Relaxed structures from a DFT study of gaseous ZrCl2(OiPr); name: dichloro(isopropoxo)zirconium

They can include metastable forms and fragments. An ion may have rearranged or come apart. Learned potentials proposed many of the starting structures.

The neutral form of ZrCl2(OiPr) (3 C, 2 Cl, 7 H, 1 O and 1 Zr atoms, doublet), relaxed in ωB97X-D3(BJ):
14
pbc="F F F"
Zr 0.831 2.175 -1.387
Cl 2.469 1.69 -3.015
Cl -0.368 4.206 -1.28
C 0.648 -1.552 0.104
C 0.062 -0.275 0.689
C -1.452 -0.329 0.846
O 0.405 0.823 -0.147
H 0.207 -1.756 -0.886
H 1.739 -1.462 -0.013
H 0.439 -2.411 0.761
H 0.524 -0.077 1.673
H -1.739 -1.141 1.532
H -1.93 -0.513 -0.129
H -1.834 0.621 1.25

The cation of ZrCl2(OiPr) (3 C, 2 Cl, 7 H, 1 O and 1 Zr atoms, charge +1, singlet), relaxed in ωB97X-D3(BJ):
14
pbc="F F F"
Zr 1.25 2.311 -0.693
Cl 2.502 1.576 -2.452
Cl -0.557 3.523 -1.375
C 0.548 -1.496 -0.151
C 0.06 -0.37 0.739
C -1.442 -0.17 0.748
O 0.681 0.879 0.269
H 0.194 -1.359 -1.186
H 1.646 -1.562 -0.149
H 0.148 -2.451 0.221
H 0.447 -0.486 1.764
H -1.925 -1.071 1.156
H -1.823 -0.01 -0.273
H -1.729 0.684 1.38

The anion of ZrCl2(OiPr) (3 C, 2 Cl, 7 H, 1 O and 1 Zr atoms, charge -1, singlet), relaxed in ωB97X-D3(BJ):
14
pbc="F F F"
Zr -0.052 -0.728 -2.626
Cl -1.948 -2.133 -3.13
Cl 1.884 -0.344 -4.021
C -1.104 -0.283 1.2
C -0.153 0.608 0.402
C 1.246 0.649 1.018
O -0.079 0.163 -0.918
H -1.21 0.075 2.239
H -0.722 -1.317 1.215
H -2.098 -0.296 0.726
H -0.562 1.639 0.397
H 1.678 -0.365 1.03
H 1.906 1.294 0.417
H 1.215 1.038 2.051

The neutral form of ZrCl(OiPr) (3 C, 1 Cl, 7 H, 1 O and 1 Zr atoms, triplet), relaxed in ωB97X-D3(BJ):
13
pbc="F F F"
Zr 0.112 -2.913 0.303
Cl -1.653 -4.402 -0.296
C 0.139 0.669 -1.294
C 0.621 0.333 0.112
C -0.224 0.991 1.196
O 0.613 -1.072 0.294
H 0.185 1.754 -1.475
H 0.763 0.164 -2.048
H -0.905 0.34 -1.427
H 1.669 0.666 0.223
H -1.275 0.669 1.108
H -0.189 2.088 1.107
H 0.143 0.712 2.195

The cation of ZrCl(OiPr) (3 C, 1 Cl, 7 H, 1 O and 1 Zr atoms, charge +1, doublet), relaxed in ωB97X-D3(BJ):
13
pbc="F F F"
Zr 0.321 -2.926 0.281
Cl -1.92 -3.175 -0.046
C 0.166 0.605 -1.32
C 0.645 0.295 0.085
C -0.268 0.799 1.186
O 0.751 -1.161 0.216
H 0.132 1.696 -1.462
H 0.846 0.186 -2.076
H -0.849 0.208 -1.482
H 1.674 0.656 0.235
H -1.288 0.404 1.058
H -0.32 1.897 1.144
H 0.11 0.515 2.18

The anion of ZrCl(OiPr) (3 C, 1 Cl, 7 H, 1 O and 1 Zr atoms, charge -1, doublet), relaxed in ωB97X-D3(BJ):
13
pbc="F F F"
Zr 1.155 -2.673 0.525
Cl 1.654 -5.037 0.953
C -0.432 0.587 -1.408
C 0.316 0.505 -0.076
C -0.532 1.032 1.083
O 0.711 -0.804 0.173
H -0.717 1.626 -1.647
H 0.201 0.194 -2.219
H -1.344 -0.032 -1.362
H 1.224 1.141 -0.153
H -1.447 0.423 1.182
H -0.82 2.086 0.926
H 0.03 0.951 2.026
